Relaxed crystal structures

HeZr6Al2 (Fm-3m), no spin, relaxed in r2SCAN:
{"group": "Fm-3m", "cell": {"a": 8.84}, "sites": [["He", "4a", 0, 0, 0], ["Zr", "24e", 0.2563, 0, 0], ["Al", "8c", 0.25, 0.25, 0.25]]}

YZr2AlN (Cmcm), relaxed in r2SCAN:
{"group": "Cmcm", "cell": {"a": 3.407, "b": 11.637, "c": 9.482}, "sites": [["Y", "4c", 0, 0.0427, 0.25], ["Zr", "8f", 0, 0.373, 0.0364], ["Al", "4c", 0, 0.7586, 0.25], ["N", "4a", 0, 0, 0]]}

ZrAl (Cmcm), relaxed in LDA:
{"group": "Cmcm", "cell": {"a": 3.297, "b": 10.768, "c": 4.226}, "sites": [["Zr", "4c", 0, 0.1603, 0.25], ["Al", "4c", 0, 0.4288, 0.25]]}

Zr2AlGe (Amm2), relaxed in LDA:
{"group": "Amm2", "cell": {"a": 3.826, "b": 3.792, "c": 10.105}, "sites": [["Zr", "2a", 0, 0, 0.15], ["Al", "2a", 0, 0, 0.4228], ["Zr", "2b", 0.5, 0, 0.8599], ["Ge", "2b", 0.5, 0, 0.5852]]}

Zr4FeAl3 (P1), relaxed in r2SCAN:
{"group": "P1", "cell": {"a": 5.417, "b": 5.432, "c": 5.584, "alpha": 100.07, "beta": 99.13, "gamma": 103.9}, "sites": [["Zr", "1a", 0, 0, 0], ["Zr", "1a", 0.0908, 0.6114, 0.3697], ["Zr", "1a", 0.4469, 0.5477, 0.9803], ["Zr", "1a", 0.5757, 0.1525, 0.3472], ["Fe", "1a", 0.8954, 0.4477, 0.8417], ["Al", "1a", 0.1005, 0.1528, 0.5448], ["Al", "1a", 0.4732, 0.0249, 0.8165], ["Al", "1a", 0.6423, 0.6892, 0.5384]]}

YZr3AlGe3 (Pmm2), relaxed in r2SCAN:
{"group": "Pmm2", "cell": {"a": 3.896, "b": 3.972, "c": 10.324}, "sites": [["Y", "1a", 0, 0, 0.158], ["Al", "1a", 0, 0, 0.4388], ["Zr", "1c", 0.5, 0, 0.8736], ["Ge", "1c", 0.5, 0, 0.6027], ["Zr", "1b", 0, 0.5, 0.6594], ["Ge", "1b", 0, 0.5, 0.924], ["Zr", "1d", 0.5, 0.5, 0.3837], ["Ge", "1d", 0.5, 0.5, 0.0978]]}
